Relaxed structures from a DFT study of Nb on Ni's site in Ni (Fm-3m)

They can include metastable forms and reference structures, such as a clean host or a free molecule. Learned potentials proposed many of the starting structures, and made any amorphous part.

A periodic cell (NbNi107, net moment 69.5 μB), relaxed in RPBE:
108
Lattice="0 -10.6589 0 -10.6589 0 0 0 0 -10.6589" pbc="T T T"
Ni -7.11 -8.883 -8.888
Ni -3.557 -8.883 -8.888
Nb -0.004 -8.883 -8.888
Ni -8.856 -7.076 -8.888
Ni -5.333 -7.104 -8.888
Ni -1.81 -7.076 -8.888
Ni -7.086 -5.306 -8.888
Ni -3.581 -5.306 -8.888
Ni -0.004 -5.329 -8.888
Ni -8.885 -3.553 -8.888
Ni -5.333 -3.553 -8.888
Ni -1.782 -3.553 -8.888
Ni -7.086 -1.801 -8.888
Ni -3.581 -1.801 -8.888
Ni -0.004 -1.777 -8.888
Ni -8.856 -0.03 -8.888
Ni -5.333 -0.002 -8.888
Ni -1.811 -0.03 -8.888
Ni -8.856 -8.883 -7.082
Ni -5.333 -8.883 -7.11
Ni -1.811 -8.883 -7.082
Ni -7.102 -7.101 -7.106
Ni -3.564 -7.1 -7.106
Ni -0.004 -7.076 -7.082
Ni -8.881 -5.322 -7.106
Ni -5.333 -5.328 -7.106
Ni -1.786 -5.322 -7.106
Ni -7.109 -3.553 -7.106
Ni -3.558 -3.553 -7.106
Ni -0.004 -3.553 -7.11
Ni -8.881 -1.784 -7.106
Ni -5.333 -1.778 -7.106
Ni -1.786 -1.784 -7.106
Ni -7.102 -0.006 -7.106
Ni -3.565 -0.006 -7.106
Ni -0.004 -0.03 -7.082
Ni -7.086 -8.883 -5.311
Ni -3.581 -8.883 -5.311
Ni -0.004 -8.883 -5.335
Ni -8.881 -7.101 -5.328
Ni -5.333 -7.1 -5.334
Ni -1.786 -7.101 -5.328
Ni -7.108 -5.327 -5.333
Ni -3.559 -5.327 -5.333
Ni -0.004 -5.306 -5.311
Ni -8.881 -3.553 -5.334
Ni -5.333 -3.553 -5.333
Ni -1.786 -3.553 -5.334
Ni -7.108 -1.779 -5.333
Ni -3.559 -1.779 -5.333
Ni -0.004 -1.801 -5.311
Ni -8.881 -0.006 -5.328
Ni -5.333 -0.006 -5.334
Ni -1.786 -0.006 -5.328
Ni -8.885 -8.883 -3.559
Ni -5.333 -8.883 -3.559
Ni -1.782 -8.883 -3.559
Ni -7.109 -7.1 -3.559
Ni -3.558 -7.1 -3.559
Ni -0.004 -7.104 -3.559
Ni -8.881 -5.328 -3.559
Ni -5.334 -5.327 -3.559
Ni -1.786 -5.328 -3.559
Ni -7.107 -3.553 -3.559
Ni -3.56 -3.553 -3.559
Ni -0.004 -3.553 -3.559
Ni -8.881 -1.778 -3.559
Ni -5.334 -1.779 -3.559
Ni -1.786 -1.778 -3.559
Ni -7.109 -0.006 -3.559
Ni -3.558 -0.006 -3.559
Ni -0.004 -0.002 -3.559
Ni -7.086 -8.883 -1.806
Ni -3.581 -8.883 -1.806
Ni -0.004 -8.883 -1.782
Ni -8.881 -7.1 -1.79
Ni -5.334 -7.1 -1.784
Ni -1.786 -7.101 -1.79
Ni -7.108 -5.327 -1.785
Ni -3.559 -5.327 -1.785
Ni -0.004 -5.306 -1.806
Ni -8.881 -3.553 -1.784
Ni -5.333 -3.553 -1.785
Ni -1.786 -3.553 -1.784
Ni -7.108 -1.779 -1.785
Ni -3.559 -1.779 -1.785
Ni -0.004 -1.801 -1.806
Ni -8.881 -0.006 -1.79
Ni -5.333 -0.006 -1.784
Ni -1.786 -0.006 -1.79
Ni -8.856 -8.883 -0.036
Ni -5.333 -8.883 -0.008
Ni -1.81 -8.883 -0.036
Ni -7.102 -7.101 -0.011
Ni -3.564 -7.101 -0.011
Ni -0.004 -7.076 -0.036
Ni -8.881 -5.322 -0.011
Ni -5.333 -5.329 -0.012
Ni -1.786 -5.322 -0.011
Ni -7.109 -3.553 -0.012
Ni -3.558 -3.553 -0.012
Ni -0.004 -3.553 -0.008
Ni -8.881 -1.784 -0.011
Ni -5.333 -1.778 -0.012
Ni -1.786 -1.784 -0.011
Ni -7.102 -0.006 -0.011
Ni -3.564 -0.006 -0.011
Ni -0.004 -0.03 -0.036

A periodic cell (NbNi107, net moment 66.4 μB), relaxed in RPBE:
108
Lattice="0 -10.6589 0 -10.6589 0 0 0 0 -10.6589" pbc="T T T"
Ni -7.106 -8.882 -8.882
Ni -3.553 -8.882 -8.882
Nb 0 -8.882 -8.882
Ni -8.852 -7.076 -8.882
Ni -5.329 -7.104 -8.882
Ni -1.807 -7.076 -8.882
Ni -7.082 -5.305 -8.882
Ni -3.577 -5.305 -8.882
Ni 0 -5.329 -8.882
Ni -8.881 -3.553 -8.882
Ni -5.329 -3.553 -8.882
Ni -1.778 -3.553 -8.882
Ni -7.082 -1.801 -8.882
Ni -3.577 -1.801 -8.882
Ni 0 -1.777 -8.882
Ni -8.852 -0.03 -8.882
Ni -5.329 -0.002 -8.882
Ni -1.807 -0.03 -8.882
Ni -8.852 -8.882 -7.076
Ni -5.329 -8.882 -7.104
Ni -1.807 -8.882 -7.076
Ni -7.098 -7.1 -7.1
Ni -3.561 -7.1 -7.1
Ni 0 -7.076 -7.076
Ni -8.877 -5.322 -7.1
Ni -5.329 -5.328 -7.1
Ni -1.782 -5.322 -7.1
Ni -7.105 -3.553 -7.1
Ni -3.554 -3.553 -7.1
Ni 0 -3.553 -7.104
Ni -8.877 -1.784 -7.1
Ni -5.329 -1.778 -7.1
Ni -1.782 -1.784 -7.1
Ni -7.098 -0.006 -7.1
Ni -3.561 -0.006 -7.1
Ni 0 -0.03 -7.076
Ni -7.082 -8.882 -5.305
Ni -3.577 -8.882 -5.305
Ni 0 -8.882 -5.329
Ni -8.877 -7.1 -5.322
Ni -5.329 -7.1 -5.328
Ni -1.782 -7.1 -5.322
Ni -7.104 -5.327 -5.327
Ni -3.555 -5.327 -5.327
Ni 0 -5.305 -5.305
Ni -8.877 -3.553 -5.328
Ni -5.329 -3.553 -5.327
Ni -1.782 -3.553 -5.328
Ni -7.104 -1.779 -5.327
Ni -3.555 -1.779 -5.327
Ni 0 -1.801 -5.305
Ni -8.877 -0.006 -5.322
Ni -5.329 -0.006 -5.328
Ni -1.782 -0.006 -5.322
Ni -8.881 -8.882 -3.553
Ni -5.329 -8.882 -3.553
Ni -1.778 -8.882 -3.553
Ni -7.105 -7.1 -3.553
Ni -3.554 -7.1 -3.553
Ni 0 -7.104 -3.553
Ni -8.877 -5.328 -3.553
Ni -5.329 -5.327 -3.553
Ni -1.782 -5.328 -3.553
Ni -7.103 -3.553 -3.553
Ni -3.556 -3.553 -3.553
Ni 0 -3.553 -3.553
Ni -8.877 -1.778 -3.553
Ni -5.329 -1.779 -3.553
Ni -1.782 -1.778 -3.553
Ni -7.105 -0.006 -3.553
Ni -3.554 -0.006 -3.553
Ni 0 -0.002 -3.553
Ni -7.082 -8.882 -1.801
Ni -3.577 -8.882 -1.801
Ni 0 -8.882 -1.777
Ni -8.877 -7.1 -1.784
Ni -5.329 -7.1 -1.778
Ni -1.782 -7.1 -1.784
Ni -7.104 -5.327 -1.779
Ni -3.555 -5.327 -1.779
Ni 0 -5.305 -1.801
Ni -8.877 -3.553 -1.778
Ni -5.329 -3.553 -1.779
Ni -1.782 -3.553 -1.778
Ni -7.104 -1.779 -1.779
Ni -3.555 -1.779 -1.779
Ni 0 -1.801 -1.801
Ni -8.877 -0.006 -1.784
Ni -5.329 -0.006 -1.778
Ni -1.782 -0.006 -1.784
Ni -8.852 -8.882 -0.03
Ni -5.329 -8.882 -0.002
Ni -1.807 -8.882 -0.03
Ni -7.098 -7.1 -0.006
Ni -3.561 -7.1 -0.006
Ni 0 -7.076 -0.03
Ni -8.877 -5.322 -0.006
Ni -5.329 -5.328 -0.006
Ni -1.782 -5.322 -0.006
Ni -7.105 -3.553 -0.006
Ni -3.554 -3.553 -0.006
Ni 0 -3.553 -0.002
Ni -8.877 -1.784 -0.006
Ni -5.329 -1.778 -0.006
Ni -1.782 -1.784 -0.006
Ni -7.098 -0.006 -0.006
Ni -3.561 -0.006 -0.006
Ni 0 -0.03 -0.03

A periodic cell (NbNi107, net moment 62.4 μB), relaxed in PBEsol:
108
Lattice="0 -10.388 0 -10.388 0 0 0 0 -10.388" pbc="T T T"
Ni -6.925 -8.657 -8.657
Ni -3.463 -8.657 -8.657
Nb 0 -8.657 -8.657
Ni -8.624 -6.892 -8.657
Ni -5.194 -6.923 -8.657
Ni -1.764 -6.892 -8.657
Ni -6.903 -5.171 -8.657
Ni -3.485 -5.171 -8.657
Ni 0 -5.194 -8.657
Ni -8.655 -3.463 -8.657
Ni -5.194 -3.463 -8.657
Ni -1.733 -3.463 -8.657
Ni -6.903 -1.754 -8.657
Ni -3.485 -1.754 -8.657
Ni 0 -1.731 -8.657
Ni -8.624 -0.033 -8.657
Ni -5.194 -0.002 -8.657
Ni -1.764 -0.033 -8.657
Ni -8.624 -8.657 -6.892
Ni -5.194 -8.657 -6.923
Ni -1.764 -8.657 -6.892
Ni -6.916 -6.919 -6.919
Ni -3.472 -6.919 -6.919
Ni 0 -6.892 -6.892
Ni -8.65 -5.185 -6.919
Ni -5.194 -5.192 -6.919
Ni -1.738 -5.185 -6.919
Ni -6.923 -3.463 -6.919
Ni -3.465 -3.463 -6.919
Ni 0 -3.463 -6.923
Ni -8.65 -1.74 -6.919
Ni -5.194 -1.734 -6.919
Ni -1.738 -1.74 -6.919
Ni -6.916 -0.006 -6.919
Ni -3.472 -0.006 -6.919
Ni 0 -0.033 -6.892
Ni -6.903 -8.657 -5.171
Ni -3.485 -8.657 -5.171
Ni 0 -8.657 -5.194
Ni -8.65 -6.919 -5.185
Ni -5.194 -6.919 -5.192
Ni -1.738 -6.919 -5.185
Ni -6.923 -5.191 -5.191
Ni -3.465 -5.191 -5.191
Ni 0 -5.171 -5.171
Ni -8.651 -3.463 -5.192
Ni -5.194 -3.463 -5.191
Ni -1.737 -3.463 -5.192
Ni 0 -1.754 -5.171
Ni -6.923 -1.734 -5.191
Ni -3.465 -1.734 -5.191
Ni -8.65 -0.006 -5.185
Ni -5.194 -0.006 -5.192
Ni -1.738 -0.006 -5.185
Ni -8.655 -8.657 -3.463
Ni -5.194 -8.657 -3.463
Ni -1.733 -8.657 -3.463
Ni -6.923 -6.919 -3.463
Ni -3.465 -6.919 -3.463
Ni 0 -6.923 -3.463
Ni -8.651 -5.192 -3.463
Ni -5.194 -5.191 -3.463
Ni -1.737 -5.192 -3.463
Ni -6.923 -3.463 -3.463
Ni -3.465 -3.463 -3.463
Ni 0 -3.463 -3.463
Ni -8.651 -1.734 -3.463
Ni -5.194 -1.734 -3.463
Ni -1.737 -1.734 -3.463
Ni -6.923 -0.006 -3.463
Ni -3.465 -0.006 -3.463
Ni 0 -0.002 -3.463
Ni -6.903 -8.657 -1.754
Ni -3.485 -8.657 -1.754
Ni 0 -5.171 -1.754
Ni 0 -1.754 -1.754
Ni 0 -8.657 -1.731
Ni -8.65 -6.919 -1.74
Ni -5.194 -6.919 -1.734
Ni -1.738 -6.919 -1.74
Ni -6.923 -5.191 -1.734
Ni -3.465 -5.191 -1.734
Ni -8.651 -3.463 -1.734
Ni -5.194 -3.463 -1.734
Ni -1.737 -3.463 -1.734
Ni -6.923 -1.734 -1.734
Ni -3.465 -1.734 -1.734
Ni -8.65 -0.006 -1.74
Ni -5.194 -0.006 -1.734
Ni -1.738 -0.006 -1.74
Ni -8.624 -8.657 -0.033
Ni -5.194 -8.657 -0.002
Ni -1.764 -8.657 -0.033
Ni -6.916 -6.919 -0.006
Ni -3.472 -6.919 -0.006
Ni 0 -6.892 -0.033
Ni -8.65 -5.185 -0.006
Ni -5.194 -5.192 -0.006
Ni -1.738 -5.185 -0.006
Ni -6.923 -3.463 -0.006
Ni -3.465 -3.463 -0.006
Ni 0 -3.463 -0.002
Ni -8.65 -1.74 -0.006
Ni -5.194 -1.734 -0.006
Ni -1.738 -1.74 -0.006
Ni -6.916 -0.006 -0.006
Ni -3.472 -0.006 -0.006
Ni 0 -0.033 -0.033
